Relaxed structures from a DFT study of NEt3 adsorbed on bare monoclinic WO3(001)

They can include metastable forms and reference structures, such as a clean host or a free molecule. Learned potentials proposed many of the starting structures, and made any amorphous part.

A slab (C6H15NO96W32), relaxed in r2SCAN+rVV10 with the first 64 atoms held:
150
Lattice="10.4162 0 0 -0.0416 10.4161 0 0 0 37" pbc="T T F"
O 4.424 1.112 5
O 9.318 1.441 5.007
O 9.612 6.32 5
O 4.089 6.649 5.007
W 4.149 1.048 6.661
W 9.277 1.123 6.662
O 8.126 4.812 6.746
O 2.88 4.854 6.699
W 4.048 6.331 6.662
W 9.336 6.256 6.661
O 2.897 10.02 6.746
O 8.067 10.062 6.699
O 2.665 2.281 6.782
O 5.561 5.127 6.781
O 7.852 7.489 6.782
O 0.332 10.335 6.781
O 7.856 2.3 7.171
O 0.109 2.528 7.24
O 5.28 2.561 7.194
O 0.368 5.108 7.168
O 2.628 7.508 7.171
O 5.297 7.737 7.24
O 0.051 7.769 7.194
O 5.555 10.316 7.168
W 1.564 3.659 7.407
W 6.673 3.763 7.408
W 6.751 8.867 7.407
W 1.444 8.971 7.408
O 9.296 0.739 8.964
O 3.805 1.02 8.976
O 4.067 5.947 8.964
O 8.992 6.228 8.976
O 1.916 3.687 9.095
O 6.723 4.072 9.104
O 7.103 8.895 9.095
O 1.494 9.28 9.104
W 4.215 0.994 10.665
W 9.344 1.102 10.664
O 0.459 2.131 10.727
O 5.624 2.179 10.667
O 8.207 2.538 10.728
O 0.05 4.708 10.725
W 9.402 6.202 10.665
W 4.115 6.31 10.664
O 5.646 7.339 10.727
O 0.395 7.387 10.667
O 2.978 7.746 10.728
O 5.237 9.916 10.725
O 3.039 2.491 11.233
O 5.211 4.751 11.222
O 2.626 5.152 11.223
O 8.226 7.699 11.233
O -0.018 9.959 11.222
O 7.813 10.36 11.223
W 1.601 3.622 11.293
W 6.707 3.693 11.293
O 7.883 5.107 11.284
W 6.788 8.83 11.293
W 1.478 8.902 11.293
O 2.654 10.315 11.284
O 4.554 1.029 12.857
O 9.432 1.367 12.868
O 9.741 6.237 12.857
O 4.203 6.575 12.868
O 6.757 3.26 12.979
O 1.189 3.596 12.984
O 1.514 8.458 12.974
O 6.391 8.787 12.989
W 9.465 0.906 14.546
W 4.144 1.005 14.545
O 3.065 4.716 14.545
W 4.237 6.119 14.548
O 8.244 9.922 14.534
O 2.713 2.148 14.565
O 5.747 5.085 14.619
W 9.364 6.212 14.565
O 3.089 9.883 14.605
O 0.518 10.291 14.612
O 8.341 4.687 14.668
O 7.919 7.33 14.656
O 7.976 2.079 15.12
O 5.304 2.497 15.103
O 0.499 5.134 15.108
O 2.742 7.291 15.116
O 0.073 7.712 15.11
O 5.662 10.333 15.115
O 0.132 2.437 15.189
W 6.838 3.514 15.171
W 1.531 3.619 15.171
O 5.315 7.646 15.182
W 1.61 8.725 15.184
W 6.714 8.83 15.17
O 9.464 0.47 16.709
O 3.769 0.989 16.654
O 4.199 5.734 16.738
O 1.947 3.618 16.861
O 6.885 3.885 16.87
O 9.198 6.187 16.934
O 7.131 8.814 16.858
O 1.648 9.072 16.889
W 4.194 1.022 18.326
W 9.515 0.805 18.401
O 5.727 2.05 18.448
W 4.262 6 18.442
O 0.535 2.025 18.547
O 5.311 9.93 18.509
O 8.404 2.33 18.626
W 9.392 6.232 18.667
O 5.639 7.244 18.669
O 3.113 7.548 18.705
O 0.169 4.702 18.848
O 0.461 7.334 18.851
O 3.201 2.423 18.968
O 5.382 4.648 19.022
O 7.983 10.243 19.04
O 2.848 10.274 19.044
W 6.933 3.445 19.102
W 1.579 3.518 19.145
O 8.034 4.946 19.137
O 2.802 5.027 19.113
O 8.204 7.601 19.061
W 6.707 8.818 19.107
O 0.173 9.921 19.09
W 1.76 8.741 19.2
O 6.834 3.041 20.744
O 1.419 3.252 20.809
O 6.369 8.866 20.766
H 0.973 5.464 20.935
H 6.804 6.125 20.889
O 1.861 8.632 20.885
H 9.88 8.421 21.139
N 9.533 6.371 21.35
H 8.7 4.463 21.528
H 8.227 7.994 21.5
C 0.527 6.023 21.745
H 1.069 6.961 21.796
C 9.256 7.776 21.756
C 7.106 5.873 21.904
C 8.559 5.441 21.988
H 6.483 5.046 22.246
H 6.898 6.733 22.54
H 0.343 4.248 23.011
C 0.762 5.252 23.037
H 8.808 5.324 23.046
H 1.842 5.141 23.152
C 9.479 8.113 23.224
H 9.16 9.143 23.391
H 0.112 8.044 23.512
H 0.387 5.771 23.919
H 8.892 7.477 23.889

A slab (C6H15NO96W32), relaxed in r2SCAN+rVV10 with the first 64 atoms held:
150
Lattice="10.4162 0 0 -0.0416 10.4161 0 0 0 37" pbc="T T F"
O 4.424 1.112 5
O 9.318 1.441 5.007
O 9.612 6.32 5
O 4.089 6.649 5.007
W 4.149 1.048 6.661
W 9.277 1.123 6.662
O 8.126 4.812 6.746
O 2.88 4.854 6.699
W 4.048 6.331 6.662
W 9.336 6.256 6.661
O 2.897 10.02 6.746
O 8.067 10.062 6.699
O 2.665 2.281 6.782
O 5.561 5.127 6.781
O 7.852 7.489 6.782
O 0.332 10.335 6.781
O 7.856 2.3 7.171
O 0.109 2.528 7.24
O 5.28 2.561 7.194
O 0.368 5.108 7.168
O 2.628 7.508 7.171
O 5.297 7.737 7.24
O 0.051 7.769 7.194
O 5.555 10.316 7.168
W 1.564 3.659 7.407
W 6.673 3.763 7.408
W 6.751 8.867 7.407
W 1.444 8.971 7.408
O 9.296 0.739 8.964
O 3.805 1.02 8.976
O 4.067 5.947 8.964
O 8.992 6.228 8.976
O 1.916 3.687 9.095
O 6.723 4.072 9.104
O 7.103 8.895 9.095
O 1.494 9.28 9.104
W 4.215 0.994 10.665
W 9.344 1.102 10.664
O 0.459 2.131 10.727
O 5.624 2.179 10.667
O 8.207 2.538 10.728
O 0.05 4.708 10.725
W 9.402 6.202 10.665
W 4.115 6.31 10.664
O 5.646 7.339 10.727
O 0.395 7.387 10.667
O 2.978 7.746 10.728
O 5.237 9.916 10.725
O 3.039 2.491 11.233
O 5.211 4.751 11.222
O 2.626 5.152 11.223
O 8.226 7.699 11.233
O -0.018 9.959 11.222
O 7.813 10.36 11.223
W 1.601 3.622 11.293
W 6.707 3.693 11.293
O 7.883 5.107 11.284
W 6.788 8.83 11.293
W 1.478 8.902 11.293
O 2.654 10.315 11.284
O 4.554 1.029 12.857
O 9.432 1.367 12.868
O 9.741 6.237 12.857
O 4.203 6.575 12.868
O 6.76 3.25 12.977
O 1.197 3.598 12.985
O 1.517 8.452 12.973
O 6.396 8.792 12.99
W 9.483 0.912 14.547
W 4.143 1.002 14.545
W 4.254 6.116 14.546
O 2.716 2.15 14.582
O 3.07 4.717 14.56
O 5.758 5.078 14.588
W 9.361 6.209 14.565
O 3.091 9.88 14.595
O 8.255 9.929 14.558
O 0.525 10.29 14.6
O 8.344 4.682 14.658
O 7.922 7.335 14.655
O 7.982 2.077 15.134
O 5.306 2.492 15.107
O 0.501 5.136 15.111
O 2.754 7.288 15.13
O 0.079 7.709 15.106
O 5.661 10.332 15.107
O 0.134 2.445 15.175
W 6.842 3.505 15.167
W 1.538 3.627 15.184
O 5.325 7.643 15.179
W 1.617 8.714 15.176
W 6.722 8.837 15.168
O 9.531 0.507 16.739
O 3.77 0.966 16.664
O 4.262 5.697 16.718
O 1.921 3.609 16.882
O 6.874 3.894 16.863
O 9.171 6.181 16.895
O 7.124 8.839 16.86
O 1.645 9.082 16.877
W 9.519 0.836 18.432
W 4.124 1.047 18.351
W 4.272 6.05 18.408
O 5.324 2.446 18.519
O 8.024 2.054 18.598
W 9.315 6.27 18.631
O 2.767 7.249 18.62
O 5.289 7.608 18.559
O 5.605 10.32 18.561
O 0.157 2.358 18.655
O 0.131 7.642 18.822
O 0.395 5.036 18.884
O 2.775 2.083 19.01
O 5.658 5.038 19.044
O 7.854 7.344 18.992
O 3.141 9.944 18.998
W 6.892 3.462 19.094
O 8.284 4.708 19.085
O 3.069 4.758 19.117
W 6.674 8.871 19.097
O 8.236 9.986 19.102
O 0.443 10.215 19.092
W 1.548 3.619 19.204
W 1.73 8.71 19.165
O 6.759 3.141 20.753
O 1.856 8.51 20.841
H 8.901 8.573 20.789
O 6.323 8.865 20.755
O 1.399 3.444 20.878
H 0.842 6.038 21.138
H 7.847 5.079 21.195
N 9.26 6.586 21.341
H 7.186 6.67 21.496
C 9.342 8.043 21.628
H -0.021 8.3 21.628
H 10.204 4.792 21.773
C 0.029 5.853 21.842
C 7.979 5.978 21.783
C 8.71 8.58 22.906
H 8.846 9.664 22.907
H 7.638 8.395 22.951
C 7.809 5.553 23.24
C 0.561 6.183 23.232
H 6.805 5.134 23.338
H 0.922 7.21 23.288
H 1.415 5.529 23.423
H 8.508 4.761 23.508
H 9.179 8.188 23.807
H 10.251 6.024 24.025
H 7.907 6.364 23.958

A slab (C6H15NO96W32), relaxed in r2SCAN+rVV10 with the first 64 atoms held:
150
Lattice="10.4162 0 0 -0.0416 10.4161 0 0 0 37" pbc="T T F"
O 4.424 1.112 5
O 9.318 1.441 5.007
O 9.612 6.32 5
O 4.089 6.649 5.007
W 4.149 1.048 6.661
W 9.277 1.123 6.662
O 8.126 4.812 6.746
O 2.88 4.854 6.699
W 4.048 6.331 6.662
W 9.336 6.256 6.661
O 2.897 10.02 6.746
O 8.067 10.062 6.699
O 2.665 2.281 6.782
O 5.561 5.127 6.781
O 7.852 7.489 6.782
O 0.332 10.335 6.781
O 7.856 2.3 7.171
O 0.109 2.528 7.24
O 5.28 2.561 7.194
O 0.368 5.108 7.168
O 2.628 7.508 7.171
O 5.297 7.737 7.24
O 0.051 7.769 7.194
O 5.555 10.316 7.168
W 1.564 3.659 7.407
W 6.673 3.763 7.408
W 6.751 8.867 7.407
W 1.444 8.971 7.408
O 9.296 0.739 8.964
O 3.805 1.02 8.976
O 4.067 5.947 8.964
O 8.992 6.228 8.976
O 1.916 3.687 9.095
O 6.723 4.072 9.104
O 7.103 8.895 9.095
O 1.494 9.28 9.104
W 4.215 0.994 10.665
W 9.344 1.102 10.664
O 0.459 2.131 10.727
O 5.624 2.179 10.667
O 8.207 2.538 10.728
O 0.05 4.708 10.725
W 9.402 6.202 10.665
W 4.115 6.31 10.664
O 5.646 7.339 10.727
O 0.395 7.387 10.667
O 2.978 7.746 10.728
O 5.237 9.916 10.725
O 3.039 2.491 11.233
O 5.211 4.751 11.222
O 2.626 5.152 11.223
O 8.226 7.699 11.233
O -0.018 9.959 11.222
O 7.813 10.36 11.223
W 1.601 3.622 11.293
W 6.707 3.693 11.293
O 7.883 5.107 11.284
W 6.788 8.83 11.293
W 1.478 8.902 11.293
O 2.654 10.315 11.284
O 4.554 1.029 12.857
O 9.432 1.367 12.868
O 9.741 6.237 12.857
O 4.203 6.575 12.868
O 6.742 3.253 12.977
O 1.201 3.594 12.988
O 1.511 8.463 12.978
O 6.39 8.802 12.989
W 4.148 0.996 14.55
W 4.238 6.128 14.55
W 9.466 0.924 14.551
O 2.72 2.139 14.604
O 3.061 4.722 14.555
O 8.321 4.676 14.62
O 5.743 5.084 14.617
W 9.336 6.203 14.55
O 7.909 7.346 14.606
O 3.09 9.886 14.619
O 8.25 9.932 14.563
O 0.511 10.294 14.624
O 7.97 2.087 15.119
O 5.297 2.495 15.119
O 0.483 5.13 15.123
O 2.743 7.296 15.119
O 0.068 7.702 15.119
O 5.668 10.336 15.122
O 0.131 2.447 15.177
W 6.824 3.514 15.183
W 1.536 3.628 15.18
O 5.32 7.651 15.181
W 1.595 8.721 15.181
W 6.723 8.835 15.179
O 9.466 0.555 16.748
O 3.826 0.957 16.737
O 4.233 5.734 16.723
O 9.016 6.155 16.744
O 1.946 3.595 16.871
O 6.876 3.88 16.884
O 7.141 8.809 16.868
O 1.642 9.088 16.881
W 9.5 0.847 18.449
W 4.176 0.97 18.426
W 4.27 6.057 18.417
W 9.361 6.174 18.434
O 5.636 2.107 18.619
O 0.409 7.305 18.627
O 5.657 7.279 18.636
O 3.09 7.53 18.639
O 5.353 9.951 18.646
O 0.467 2.068 18.692
O 8.311 2.315 18.685
O 0.164 4.734 18.66
O 3.083 2.347 19.075
O 5.395 4.72 19.072
O 2.823 5.022 19.08
O 8.072 4.971 19.147
O 8.268 7.55 19.073
O 0.163 9.908 19.077
O 2.842 10.182 19.126
O 8.007 10.218 19.101
W 6.892 3.487 19.181
W 1.596 3.58 19.174
W 1.672 8.692 19.167
W 6.773 8.781 19.164
O 6.857 3.183 20.845
O 1.332 3.565 20.847
O 1.678 8.371 20.827
O 6.473 8.737 20.828
H 9.524 8.709 21.324
H 2.602 1.085 21.4
H 8.736 0.671 21.537
H 9.706 2.153 21.604
C 9.385 1.277 22.178
C 9.314 8.753 22.393
N 0.156 0.507 22.497
C 2.606 0.864 22.467
H 8.293 9.111 22.526
H 2.774 10.217 22.595
H 9.359 7.737 22.789
H 3.409 1.433 22.939
H 1.088 2.316 22.893
C 1.263 1.256 23.071
H 7.733 2.334 23.075
H 0.887 9.12 23.11
C 10.333 9.619 23.106
C 8.585 1.738 23.401
H 8.213 0.883 23.968
H 9.204 2.349 24.06
H 1.289 1.102 24.162
H 10.04 9.743 24.165

A slab (C6H15NO96W32), relaxed in r2SCAN+rVV10 with the first 64 atoms held:
150
Lattice="10.4162 0 0 -0.0416 10.4161 0 0 0 37" pbc="T T F"
O 4.424 1.112 5
O 9.318 1.441 5.007
O 9.612 6.32 5
O 4.089 6.649 5.007
W 4.149 1.048 6.661
W 9.277 1.123 6.662
O 8.126 4.812 6.746
O 2.88 4.854 6.699
W 4.048 6.331 6.662
W 9.336 6.256 6.661
O 2.897 10.02 6.746
O 8.067 10.062 6.699
O 2.665 2.281 6.782
O 5.561 5.127 6.781
O 7.852 7.489 6.782
O 0.332 10.335 6.781
O 7.856 2.3 7.171
O 0.109 2.528 7.24
O 5.28 2.561 7.194
O 0.368 5.108 7.168
O 2.628 7.508 7.171
O 5.297 7.737 7.24
O 0.051 7.769 7.194
O 5.555 10.316 7.168
W 1.564 3.659 7.407
W 6.673 3.763 7.408
W 6.751 8.867 7.407
W 1.444 8.971 7.408
O 9.296 0.739 8.964
O 3.805 1.02 8.976
O 4.067 5.947 8.964
O 8.992 6.228 8.976
O 1.916 3.687 9.095
O 6.723 4.072 9.104
O 7.103 8.895 9.095
O 1.494 9.28 9.104
W 4.215 0.994 10.665
W 9.344 1.102 10.664
O 0.459 2.131 10.727
O 5.624 2.179 10.667
O 8.207 2.538 10.728
O 0.05 4.708 10.725
W 9.402 6.202 10.665
W 4.115 6.31 10.664
O 5.646 7.339 10.727
O 0.395 7.387 10.667
O 2.978 7.746 10.728
O 5.237 9.916 10.725
O 3.039 2.491 11.233
O 5.211 4.751 11.222
O 2.626 5.152 11.223
O 8.226 7.699 11.233
O -0.018 9.959 11.222
O 7.813 10.36 11.223
W 1.601 3.622 11.293
W 6.707 3.693 11.293
O 7.883 5.107 11.284
W 6.788 8.83 11.293
W 1.478 8.902 11.293
O 2.654 10.315 11.284
O 4.554 1.029 12.857
O 9.432 1.367 12.868
O 9.741 6.237 12.857
O 4.203 6.575 12.868
O 6.742 3.253 12.977
O 1.201 3.594 12.988
O 1.512 8.463 12.977
O 6.39 8.802 12.989
W 4.148 0.997 14.55
W 4.238 6.128 14.55
W 9.466 0.923 14.551
O 2.72 2.139 14.604
O 3.06 4.722 14.555
O 8.321 4.676 14.62
O 5.743 5.083 14.618
W 9.336 6.203 14.55
O 7.908 7.345 14.606
O 3.09 9.885 14.619
O 8.25 9.932 14.563
O 0.511 10.293 14.623
O 7.971 2.087 15.119
O 5.297 2.494 15.119
O 0.483 5.129 15.123
O 2.743 7.295 15.119
O 0.068 7.701 15.118
O 5.668 10.336 15.123
O 0.131 2.446 15.177
W 6.825 3.514 15.183
W 1.536 3.627 15.18
O 5.32 7.65 15.18
W 1.595 8.721 15.181
W 6.722 8.835 15.179
O 9.467 0.553 16.747
O 3.825 0.958 16.737
O 4.232 5.733 16.723
O 9.016 6.155 16.744
O 1.947 3.595 16.871
O 6.877 3.878 16.884
O 7.139 8.807 16.868
O 1.642 9.087 16.882
W 9.501 0.845 18.447
W 4.176 0.97 18.426
W 4.269 6.054 18.418
W 9.361 6.173 18.434
O 5.637 2.105 18.62
O 0.408 7.305 18.629
O 5.655 7.277 18.64
O 3.089 7.528 18.638
O 5.351 9.949 18.643
O 0.468 2.066 18.688
O 8.312 2.313 18.686
O 0.164 4.734 18.659
O 3.084 2.346 19.077
O 5.396 4.717 19.071
O 2.822 5.02 19.084
O 8.072 4.969 19.147
O 8.266 7.548 19.073
O 0.163 9.907 19.079
O 2.841 10.182 19.126
O 8.006 10.216 19.094
W 6.893 3.486 19.181
W 1.594 3.579 19.175
W 1.673 8.691 19.167
W 6.771 8.78 19.163
O 6.858 3.182 20.846
O 1.325 3.56 20.847
O 1.681 8.37 20.828
O 6.475 8.743 20.828
H 9.527 8.617 21.331
H 2.527 1.064 21.393
H 8.668 0.545 21.534
H 9.591 2.057 21.589
C 9.298 1.175 22.17
C 9.32 8.653 22.402
N 0.093 0.445 22.492
C 2.533 0.868 22.466
H 8.289 8.975 22.539
H 2.734 10.232 22.62
H 9.405 7.64 22.798
H 3.316 1.474 22.927
H 0.974 2.284 22.861
C 1.177 1.232 23.058
H 7.618 2.192 23.061
H 0.881 9.087 23.115
C 10.312 9.556 23.109
C 8.486 1.621 23.39
H 8.137 0.759 23.962
H 9.088 2.252 24.047
H 1.202 1.099 24.152
H 10.017 9.677 24.168

A slab (C6H15NO96W32), relaxed in r2SCAN+rVV10 with the first 64 atoms held:
150
Lattice="10.4162 0 0 -0.0416 10.4161 0 0 0 37" pbc="T T F"
O 4.424 1.112 5
O 9.318 1.441 5.007
O 9.612 6.32 5
O 4.089 6.649 5.007
W 4.149 1.048 6.661
W 9.277 1.123 6.662
O 8.126 4.812 6.746
O 2.88 4.854 6.699
W 4.048 6.331 6.662
W 9.336 6.256 6.661
O 2.897 10.02 6.746
O 8.067 10.062 6.699
O 2.665 2.281 6.782
O 5.561 5.127 6.781
O 7.852 7.489 6.782
O 0.332 10.335 6.781
O 7.856 2.3 7.171
O 0.109 2.528 7.24
O 5.28 2.561 7.194
O 0.368 5.108 7.168
O 2.628 7.508 7.171
O 5.297 7.737 7.24
O 0.051 7.769 7.194
O 5.555 10.316 7.168
W 1.564 3.659 7.407
W 6.673 3.763 7.408
W 6.751 8.867 7.407
W 1.444 8.971 7.408
O 9.296 0.739 8.964
O 3.805 1.02 8.976
O 4.067 5.947 8.964
O 8.992 6.228 8.976
O 1.916 3.687 9.095
O 6.723 4.072 9.104
O 7.103 8.895 9.095
O 1.494 9.28 9.104
W 4.215 0.994 10.665
W 9.344 1.102 10.664
O 0.459 2.131 10.727
O 5.624 2.179 10.667
O 8.207 2.538 10.728
O 0.05 4.708 10.725
W 9.402 6.202 10.665
W 4.115 6.31 10.664
O 5.646 7.339 10.727
O 0.395 7.387 10.667
O 2.978 7.746 10.728
O 5.237 9.916 10.725
O 3.039 2.491 11.233
O 5.211 4.751 11.222
O 2.626 5.152 11.223
O 8.226 7.699 11.233
O -0.018 9.959 11.222
O 7.813 10.36 11.223
W 1.601 3.622 11.293
W 6.707 3.693 11.293
O 7.883 5.107 11.284
W 6.788 8.83 11.293
W 1.478 8.902 11.293
O 2.654 10.315 11.284
O 4.554 1.029 12.857
O 9.432 1.367 12.868
O 9.741 6.237 12.857
O 4.203 6.575 12.868
O 6.742 3.253 12.977
O 1.201 3.594 12.988
O 1.512 8.463 12.977
O 6.389 8.802 12.988
W 9.466 0.923 14.551
W 4.149 0.996 14.55
O 2.722 2.14 14.604
O 3.06 4.724 14.556
O 8.32 4.676 14.619
O 5.742 5.084 14.618
W 4.238 6.129 14.55
W 9.337 6.203 14.55
O 7.909 7.346 14.606
O 3.09 9.886 14.618
O 8.249 9.932 14.56
O 0.512 10.293 14.621
O 7.972 2.088 15.12
O 5.298 2.494 15.119
O 0.483 5.129 15.123
O 2.743 7.298 15.121
O 0.068 7.702 15.118
O 5.669 10.336 15.122
O 0.133 2.445 15.178
W 6.824 3.515 15.183
W 1.537 3.627 15.181
O 5.321 7.651 15.181
W 1.594 8.723 15.182
W 6.724 8.835 15.181
O 9.466 0.546 16.74
O 3.826 0.956 16.733
O 4.232 5.738 16.725
O 9.015 6.157 16.742
O 1.95 3.596 16.872
O 6.875 3.882 16.884
O 7.143 8.807 16.869
O 1.637 9.091 16.883
W 9.491 0.855 18.438
W 4.179 0.964 18.421
W 4.262 6.063 18.419
W 9.362 6.169 18.432
O 5.63 2.119 18.62
O 0.399 7.323 18.632
O 5.649 7.291 18.646
O 3.079 7.526 18.639
O 5.367 9.962 18.642
O 0.462 2.081 18.681
O 8.306 2.314 18.674
O 0.179 4.749 18.657
O 3.08 2.34 19.081
O 5.406 4.734 19.08
O 2.833 5.014 19.089
O 8.082 4.965 19.144
O 8.264 7.544 19.084
O 0.174 9.935 19.097
O 2.852 10.176 19.124
O 8.02 10.215 19.103
W 6.882 3.492 19.179
W 1.599 3.574 19.173
W 1.662 8.697 19.168
W 6.777 8.775 19.168
O 6.862 3.183 20.846
O 1.321 3.552 20.847
O 1.673 8.382 20.833
O 6.478 8.75 20.835
H 2.475 1.106 21.309
H 9.512 8.742 21.311
H 8.753 0.648 21.523
H 9.724 2.135 21.599
C 9.374 1.271 22.173
C 2.561 0.88 22.371
C 9.306 8.752 22.382
H 8.285 9.098 22.532
H 2.751 10.236 22.479
N 0.122 0.515 22.577
H 9.364 7.726 22.746
H 3.386 1.463 22.786
H 1.07 2.316 22.941
H 7.693 2.335 22.994
C 1.264 1.254 23.081
H 0.888 9.116 23.088
C 10.325 9.598 23.118
C 8.534 1.75 23.363
H 8.149 0.9 23.93
H 9.132 2.373 24.03
H 1.363 1.063 24.16
H 10.047 9.681 24.184
